Relaxed crystal structures

Cd3Zn (R-3m), relaxed in r2SCAN:
{"group": "R-3m", "cell": {"a": 2.939, "c": 32.733}, "sites": [["Zn", "3a", 0, 0, 0], ["Cd", "3b", 0, 0, 0.5], ["Cd", "6c", 0, 0, 0.2571]]}

MgCd3 (R-3m), relaxed in r2SCAN:
{"group": "R-3m", "cell": {"a": 3.227, "c": 28.893}, "sites": [["Mg", "3a", 0, 0, 0], ["Cd", "3b", 0, 0, 0.5], ["Cd", "6c", 0, 0, 0.2506]]}

Au3Hg (R-3m), relaxed in r2SCAN:
{"group": "R-3m", "cell": {"a": 2.987, "c": 28.86}, "sites": [["Hg", "3a", 0, 0, 0], ["Au", "3b", 0, 0, 0.5], ["Au", "6c", 0, 0, 0.2471]]}
